Relaxed surfaces of Ho5Tl4 (P63/mcm)

Miller indices refer to the conventional cell with roughly a = 9.1 Å, c = 6.6 Å. A slab's termination, or an adsorbate's site, needn't be the most stable one. Unless it was free, the lattice is the bulk crystal's, which may come from another functional.

A (21-31) slab (80 Ho and 64 Tl atoms), relaxed in PBEsol:
144
Lattice="15.9608 0 0 -5.5032 21.7906 0 0 0 26.2191" pbc="T T F"
Tl -2.869 20.561 7.918
Tl 2.553 2.317 8.2
Ho 5.544 9.366 8.221
Ho 2.729 20.231 8.247
Ho 7.883 1.982 8.326
Tl -0.096 19.112 8.324
Tl 2.813 8.065 8.446
Ho 5.079 12.86 8.356
Tl 0.075 13.27 8.375
Ho 13.138 5.094 8.66
Ho 10.456 15.874 8.658
Tl 13.792 1.812 8.827
Ho 7.625 5.424 8.929
Tl 11.302 12.563 8.874
Ho 3.376 5.148 9.042
Ho 4.798 16.294 8.984
Tl 10.3 3.784 9.105
Tl 8.479 8.374 9.072
Tl 7.524 14.671 9.109
Ho 0.657 16.262 9.127
Tl 10.158 19.013 9.077
Tl 5.689 19.259 9.082
Ho 4.989 0.304 9.242
Tl 12.936 8.114 9.247
Ho 2.16 11.003 9.178
Ho 0.481 0.287 9.339
Ho -1.834 10.999 9.315
Ho 10.651 0.703 9.52
Ho 7.954 11.601 9.489
Ho 0.075 7.502 9.806
Ho 0.071 3.838 9.891
Ho -2.565 14.667 9.851
Ho -2.688 18.209 9.932
Tl 2.807 14.059 10.038
Tl 5.635 3.242 10.065
Tl 5.44 7.112 10.274
Tl 2.761 18.105 10.387
Ho 8.069 17.368 10.598
Ho 7.886 20.991 10.604
Ho 10.78 6.445 10.735
Ho 10.658 10.055 10.66
Tl 4.987 10.834 10.829
Tl 2.236 21.727 10.87
Ho 12.643 3.023 11.316
Ho 9.938 13.823 11.282
Ho 2.58 2.414 11.423
Tl -2.444 20.996 11.4
Tl 0.391 10.093 11.514
Ho -0.145 13.367 11.511
Ho 8.564 2.792 11.647
Tl 13.991 5.833 11.627
Tl 1.99 5.693 11.711
Ho 5.808 13.711 11.673
Tl 11.209 16.658 11.662
Tl -0.738 16.589 11.805
Tl 8.005 5.891 11.938
Ho 3.226 8.555 11.922
Tl 5.291 16.872 11.927
Ho 0.405 19.47 11.897
Ho 7.468 8.927 11.991
Tl 12.853 12.213 11.952
Ho 4.786 19.93 12.029
Tl 15.54 1.361 12.059
Ho 10.604 19.9 12.142
Ho 13.327 9.013 12.213
Ho 5.153 4.965 12.625
Ho 2.425 15.827 12.593
Ho 5.39 1.283 12.662
Ho 2.645 12.19 12.662
Tl 8.257 11.725 12.823
Tl 10.989 0.908 12.896
Tl 7.951 15.375 13.035
Tl 10.624 4.434 13.185
Tl 7.586 18.902 13.323
Tl 10.318 8.085 13.396
Ho 0.189 3.983 13.626
Ho -0.031 7.62 13.557
Ho -2.539 14.845 13.594
Ho -2.775 18.527 13.557
Ho 5.248 10.796 14.006
Ho 2.468 21.7 14.077
Ho 11.107 10.883 14.228
Tl 3.035 18.449 14.16
Ho 8.286 21.67 14.19
Ho 2.209 0.34 14.322
Tl 13.285 2.937 14.292
Tl 5.722 7.597 14.267
Ho -0.612 11.255 14.297
Tl 10.571 13.919 14.281
Tl 3.352 3.221 14.414
Ho 12.768 6.099 14.546
Tl 0.624 14.117 14.508
Tl 7.366 3.152 14.557
Tl 4.584 13.976 14.592
Ho 10.011 17.018 14.573
Ho 2.759 6.442 14.708
Tl 2.224 9.717 14.705
Ho 0.035 17.396 14.796
Tl -0.444 20.604 14.819
Ho 8.637 5.987 14.937
Ho 5.932 16.787 14.903
Tl 10.836 19.873 15.349
Tl 13.588 8.976 15.39
Ho 7.795 13.365 15.484
Ho 10.506 2.442 15.622
Ho 7.917 9.754 15.559
Ho 5.186 20.609 15.615
Tl -0.147 1.704 15.832
Tl -2.826 12.698 15.945
Tl -0.193 5.751 16.181
Tl -3.021 16.568 16.154
Ho 5.302 1.601 16.287
Ho 2.544 15.971 16.328
Ho 5.179 5.142 16.368
Ho 2.54 12.308 16.413
Ho 10.621 8.209 16.73
Ho 7.924 19.107 16.699
Ho 4.448 8.811 16.904
Ho 2.133 19.523 16.88
Ho 0.455 8.807 17.041
Tl 5.639 11.696 16.972
Ho -2.375 19.505 16.977
Tl 12.886 0.551 17.137
Tl 8.417 0.797 17.142
Ho 1.957 3.548 17.092
Tl 11.051 5.139 17.11
Tl 10.096 11.436 17.148
Tl 8.275 16.026 17.114
Ho 13.777 3.516 17.235
Ho -0.761 14.662 17.177
Tl 7.273 7.247 17.345
Ho 10.95 14.386 17.291
Tl 4.784 17.998 17.392
Ho 8.119 3.936 17.561
Ho 5.438 14.716 17.559
Tl 2.54 6.539 17.844
Tl -0.199 11.745 17.773
Tl 2.711 0.698 17.895
Ho 13.496 6.95 17.863
Ho 10.692 17.828 17.893
Ho 13.031 10.444 17.998
Tl 0.062 17.493 18.019
Ho 10.343 21.369 17.972
Tl -0.02 21.04 18.301
